Relaxed surfaces of Sr8PtBi5 (I-4)

Miller indices refer to the conventional cell with roughly a = 10.0 Å, c = 10.0 Å. A slab's termination, or an adsorbate's site, needn't be the most stable one. Unless it was free, the lattice is the bulk crystal's, which may come from another functional.

A (100) slab (15 Bi, 3 Pt and 24 Sr atoms), relaxed in r2SCAN+rVV10 with the first 17 atoms held:
42
Lattice="9.9479 0 0 0 10.0325 0 0 0 30.2023" pbc="T T F"
Sr 1.901 5.484 12.554
Sr 3.227 1.954 12.674
Bi 2.508 8.733 13.169
Sr 5.739 8.078 13.656
Sr 9.302 9.564 13.81
Bi 6.234 1.3 14.375
Bi 8.688 6.316 14.417
Sr 5.62 4.548 14.982
Sr 9.183 3.062 15.136
Bi 2.466 3.717 15.623
Sr 1.747 6.97 16.118
Sr 3.073 0.468 16.237
Pt 0 0 16.883
Bi 4.974 7.524 16.883
Sr 6.875 0.468 17.528
Sr 8.201 6.97 17.648
Bi 7.482 3.717 18.143
Sr 8.565 6.815 7.85
Bi 7.437 3.822 8.209
Sr 0.638 3.211 8.785
Sr 4.413 4.416 9.139
Bi 1.637 6.351 9.097
Bi 3.436 1.292 9.349
Sr 4.251 8.143 10.215
Sr 0.764 9.408 10.306
Bi 7.526 8.457 10.546
Sr 6.781 1.581 10.729
Sr 7.895 5.258 11.372
Bi 9.91 2.404 11.907
Pt 4.885 5.265 12.018
Sr 0.688 2.974 18.532
Sr 4.304 4.447 18.503
Bi 3.501 1.209 19.586
Bi 1.358 6.188 19.632
Sr 0.588 9.541 19.947
Sr 4.341 7.866 20.205
Bi 7.426 8.837 20.542
Sr 6.36 2.058 21.047
Sr 8.209 5.517 21.187
Pt 5.223 4.956 21.279
Bi 9.542 2.388 21.78
Sr 2.589 3.797 21.833

A (100) slab (30 Bi, 6 Pt and 48 Sr atoms), relaxed in r2SCAN+rVV10 with the first 38 atoms held:
84
Lattice="10.0325 0 0 0 19.8958 0 0 0 30.3218" pbc="T T F"
Bi 2.508 0 12.028
Pt 5.016 4.974 12.028
Bi 2.508 9.948 12.028
Pt 5.016 14.922 12.028
Sr 5.484 8.047 12.674
Sr 5.484 17.995 12.674
Sr 1.954 6.721 12.793
Sr 1.954 16.669 12.793
Bi 8.733 7.44 13.288
Bi 8.733 17.388 13.288
Sr 8.078 4.209 13.775
Sr 8.078 14.157 13.775
Sr 9.564 0.646 13.929
Sr 9.564 10.593 13.929
Bi 6.316 1.26 14.536
Bi 1.3 3.714 14.494
Bi 6.316 11.208 14.536
Bi 1.3 13.662 14.494
Sr 4.548 4.328 15.102
Sr 4.548 14.276 15.102
Sr 3.062 0.765 15.255
Sr 3.062 10.713 15.255
Bi 3.717 7.482 15.742
Bi 3.717 17.43 15.742
Sr 6.97 8.201 16.237
Sr 6.97 18.149 16.237
Sr 0.468 6.875 16.357
Sr 0.468 16.823 16.357
Pt 0 0 17.002
Bi 7.524 4.974 17.002
Pt 0 9.948 17.002
Bi 7.524 14.922 17.002
Sr 0.468 3.073 17.648
Sr 0.468 13.021 17.648
Sr 6.97 1.747 17.767
Sr 6.97 11.695 17.767
Bi 3.717 2.466 18.262
Bi 3.717 12.414 18.262
Sr 6.638 11.093 7.714
Sr 0.789 13.686 7.658
Sr 6.905 1.336 7.991
Bi 3.707 12.372 8.187
Bi 3.928 2.453 8.294
Sr 3.097 9.187 8.95
Sr 3.293 19.233 8.926
Bi 6.427 18.157 9.131
Sr 4.307 5.506 9.152
Sr 4.473 15.423 9.157
Bi 6.288 8.31 9.279
Bi 1.189 6.422 9.405
Bi 1.307 16.376 9.356
Bi 8.679 12.416 9.987
Sr 8.102 5.606 10.281
Sr 9.443 9.104 10.396
Sr 8.17 15.687 10.384
Sr 9.517 19.119 10.432
Bi 8.517 2.358 10.702
Sr 1.656 3.146 10.885
Sr 1.832 13.065 11.242
Sr 5.467 11.885 11.356
Sr 5.293 2.028 11.485
Sr 3.007 9.164 18.524
Sr 4.539 5.615 18.592
Sr 4.449 15.719 18.746
Sr 2.871 19.252 18.937
Bi 1.12 16.356 19.524
Bi 6.116 18.571 19.694
Bi 6.162 8.681 19.827
Sr 9.311 19.169 19.846
Bi 1.289 6.611 19.882
Sr 9.428 9.367 19.906
Sr 7.985 5.541 20.309
Sr 7.944 15.54 20.255
Bi 9.039 2.451 20.792
Bi 2.042 11.388 20.845
Bi 9.172 12.487 21.008
Sr 2.221 3.693 21.111
Sr 5.548 11.963 21.228
Sr 5.549 1.595 21.276
Pt 5.12 4.696 21.394
Pt 5.245 14.798 21.504
Sr 2.347 14.539 21.801
Sr 3.996 7.288 21.9
Bi 1.318 0.676 22.019

A (130) slab (20 Bi, 4 Pt and 32 Sr atoms), relaxed in r2SCAN+rVV10 with the first 23 atoms held:
56
Lattice="10.0325 0 0 -5.0162 15.729 0 0 0 27.2469" pbc="T T F"
Pt 0 3.146 11.28
Sr 4.548 7.853 11.715
Bi 1.3 7.462 12.485
Bi -1.3 11.378 12.451
Sr 6.97 1.73 12.559
Sr 3.062 4.424 12.696
Sr 5.484 12.149 12.842
Sr 0.468 0.434 12.865
Bi 2.508 14.156 12.853
Sr -1.954 8.159 13.011
Sr 1.954 10.853 13.148
Bi 6.316 5.121 13.221
Bi 3.717 1.205 13.255
Sr -0.468 4.73 13.992
Pt 5.016 9.437 14.426
Sr -0.468 14.145 14.861
Bi 8.733 1.941 15.597
Bi -3.717 13.754 15.631
Sr 1.954 8.022 15.704
Sr -1.954 10.716 15.842
Sr 5.484 2.711 15.988
Bi 2.508 4.719 15.999
Sr 5.484 6.726 16.01
Sr 4.794 8.017 7.976
Pt 0.032 12.455 8.725
Sr 9.429 1.579 8.886
Bi 6.306 1.142 9.248
Bi 3.456 5.278 9.183
Sr -2.785 11.495 9.313
Bi -2.286 7.844 9.361
Sr 2.84 13.612 9.514
Sr 0.588 9.851 9.807
Bi -3.824 14.751 9.791
Sr 3.135 1.951 9.873
Sr 6.57 4.614 9.901
Sr 0.345 5.774 9.92
Bi 3.946 10.55 9.998
Sr -0.556 14.27 10.917
Sr 3.064 14.497 16.007
Sr 1.984 1.244 16.429
Bi 1.287 11.61 16.451
Bi -1.281 7.528 16.595
Pt 5.345 0.092 17.195
Sr 4.545 10.661 17.226
Sr -0.467 4.437 17.835
Bi 3.367 7.726 18.705
Sr -0.667 13.623 18.739
Bi 6.464 4.347 18.918
Sr 7.608 1.237 18.965
Sr 0.475 9.602 18.996
Bi 2.474 12.701 19.094
Sr -4.41 13.929 19.11
Sr 3.288 4.268 19.297
Bi -2.66 10.992 19.327
Sr 6.659 7.662 19.465
Bi 0.983 1.57 19.598

A (001) slab (15 Bi, 3 Pt and 24 Sr atoms), relaxed in r2SCAN+rVV10 with the first 19 atoms held:
42
Lattice="9.9479 0 0 0 9.9479 0 0 0 30.4487" pbc="T T F"
Bi 2.508 3.714 12.062
Bi 7.44 6.234 12.062
Sr 5.739 3.227 12.716
Sr 4.209 6.721 12.716
Bi 4.974 0 13.27
Sr 1.747 0.765 13.824
Sr 8.201 9.183 13.824
Bi 8.688 2.466 14.479
Bi 1.26 7.482 14.479
Sr 1.901 4.328 15.31
Sr 8.047 5.62 15.31
Pt 4.974 4.974 15.778
Sr 5.62 1.901 16.247
Sr 4.328 8.047 16.247
Bi 2.466 1.26 17.078
Bi 7.482 8.688 17.078
Sr 9.183 1.747 17.732
Sr 0.765 8.201 17.732
Bi 0 4.974 18.287
Sr 0.967 8.375 8.113
Bi 9.938 5.289 8.25
Sr 3.088 4.474 8.884
Sr 6.797 5.56 8.898
Bi 4.01 7.636 9.249
Bi 5.937 2.433 9.337
Sr 6.881 9.327 10.325
Sr 3.244 0.68 10.478
Pt 0.15 9.754 10.806
Sr 9.275 2.898 10.85
Sr 0.636 6.691 11.352
Sr 3.192 4.232 18.735
Sr 6.766 5.724 18.76
Bi 6.024 2.505 19.74
Bi 3.91 7.447 19.74
Pt 9.943 9.946 20.19
Sr 2.89 0.753 20.364
Sr 7.044 9.203 20.369
Sr 8.975 3.108 21.271
Sr 0.929 6.867 21.255
Bi 2.082 3.67 21.985
Bi 7.83 6.303 22.03
Sr 4.96 4.982 22.132

A (112) slab (15 Bi, 3 Pt and 24 Sr atoms), relaxed in r2SCAN+rVV10 with the first 18 atoms held:
42
Lattice="8.6396 0 0 0 14.0684 0 0 0 27.4623" pbc="T T F"
Sr 1.115 5.258 11.594
Sr 5.227 12.352 11.552
Sr 3.94 2.63 11.784
Sr 8.23 0.694 11.868
Sr 2.245 8.811 12.4
Sr 6.673 8.751 12.582
Bi 8.602 11.434 12.937
Bi 4.205 6.181 12.994
Bi 1.351 2.635 13.927
Sr 6.872 4.405 13.875
Sr 2.483 13.374 13.931
Bi 5.642 0.853 14.019
Pt 8.542 7.034 14.49
Bi 4.222 10.551 14.49
Sr 2.315 5.318 15.636
Sr 6.842 12.292 15.678
Sr 1.028 9.664 15.868
Sr 5.318 7.729 15.952
Sr 2.26 7.305 8.044
Sr 6.713 10.16 8.105
Sr 5.086 1.432 8.609
Bi 3.114 4.211 8.645
Sr 0.881 1.852 8.655
Bi 7.455 13.262 8.65
Bi 4.101 9.5 9.708
Sr 5.55 6.18 9.893
Bi 8.462 8.049 9.874
Sr 1.407 11.598 9.872
Bi 7.138 3.404 10.436
Pt 2.821 0.159 10.541
Sr 7.95 1.782 16.744
Sr 3.724 1.665 16.888
Bi 5.795 4.487 17.069
Bi 1.397 13.114 17.083
Sr 4.056 11.305 17.937
Pt 5.824 13.799 18.023
Sr 8.347 6.393 18.223
Bi 2.704 8.096 18.199
Bi 7.039 9.502 18.208
Bi 1.442 3.554 18.596
Sr 7.92 12.427 19.375
Sr 3.892 5.397 19.508

A (301) slab (20 Bi, 4 Pt and 32 Sr atoms), relaxed in r2SCAN+rVV10 with the first 24 atoms held:
56
Lattice="9.9479 0 0 4.9739 15.8494 0 0 0 27.0934" pbc="T T F"
Sr 10.713 11.885 11.107
Sr 8.047 3.849 11.17
Sr 10.593 8.117 11.258
Bi 3.714 9.973 11.276
Sr 3.227 0.054 11.401
Pt 4.974 3.202 11.636
Bi 7.44 7.126 11.606
Sr 4.328 13.247 11.719
Sr 1.901 3.444 12.395
Bi 11.208 14.749 12.811
Sr 6.721 10.06 13.097
Bi 2.508 6.335 13.998
Bi 9.948 10.346 13.997
Sr 9.183 0.334 14.086
Sr 5.739 5.561 14.255
Sr 8.047 13.375 14.318
Sr 5.62 1.793 14.407
Bi 8.688 3.649 14.425
Sr 3.227 9.58 14.549
Bi 2.466 0.802 14.754
Pt 4.974 12.728 14.784
Sr 9.302 6.924 14.868
Sr 11.849 12.97 15.544
Bi 6.234 8.425 15.959
Bi 4.532 7.074 7.562
Bi 7.862 3.398 7.852
Sr 9.509 13.064 7.851
Bi 3.654 0.496 7.969
Sr 12.294 9.656 8.13
Sr 1 2.646 8.15
Sr 8.361 6.627 8.242
Sr 4.737 3.731 8.406
Bi 12.729 13.073 8.43
Sr 5.748 14.574 8.459
Bi 1.854 5.86 8.832
Pt 9.432 9.891 8.966
Sr 6.36 9.772 9.313
Sr 6.878 0.384 9.466
Bi 7.471 12.621 10.691
Bi 9.959 0.935 10.903
Sr 4.29 6.64 11.005
Sr 1.754 3.774 16.035
Sr 9.333 10.001 17.147
Sr 5.526 11.427 17.309
Bi 4.977 3.998 17.505
Sr 2.914 6.97 17.529
Sr 6.085 15.589 17.615
Bi 12.752 15.576 17.572
Sr 8.412 3.012 17.682
Pt 9.914 5.84 17.66
Sr 4.577 0.616 17.862
Bi 8.452 13.19 17.915
Bi 12.483 10.314 18.041
Sr 7.213 6.521 18.317
Bi 2.424 2.977 19.187
Sr 11.418 13.04 19.369

A (121) slab (15 Bi, 3 Pt and 24 Sr atoms), relaxed in r2SCAN+rVV10 with the first 16 atoms held:
42
Lattice="8.6396 0 0 -0.0978 14.128 0 0 0 27.3027" pbc="T T F"
Sr 0.234 4.413 11.469
Sr 6.129 6.985 11.767
Sr 1.572 8.966 11.852
Sr 7.596 0.84 12.198
Sr 3.384 0.968 12.34
Bi 5.714 3.566 12.767
Bi 1.309 12.417 12.809
Sr 3.126 5.51 13.7
Sr 7.329 10.52 13.727
Pt 8.542 7.124 13.826
Bi 4.239 8.846 13.831
Bi 5.569 13.324 14.348
Bi 1.366 2.758 14.358
Sr 7.416 4.619 15.42
Sr 3.048 11.496 15.536
Sr 0.304 14.069 15.834
Sr 3.623 13.669 8.037
Sr 7.489 2.253 8.109
Sr 0.481 7.878 8.384
Sr 4.786 8.117 8.414
Bi 2.622 10.602 8.429
Bi 6.893 5.418 8.504
Bi 1.555 1.524 9.565
Sr 4.311 3.648 9.703
Sr 0.152 12.4 9.691
Pt 5.664 0.613 9.869
Bi 2.72 6.351 10.335
Bi 7.074 9.731 10.284
Sr 4.428 11.494 11.348
Sr 4.652 2.009 15.823
Sr 1.629 7.789 16.365
Sr 5.907 8.152 16.887
Bi 4.165 5.226 17.022
Bi -0.075 10.789 17.121
Pt 2.958 0.178 17.446
Sr 1.521 3.21 17.822
Sr 5.484 12.757 17.914
Bi 8.278 6.085 18.326
Bi 7.422 1.277 18.539
Bi 2.724 10.188 18.65
Sr 1.087 13.063 19.336
Sr 6.075 4.088 19.414
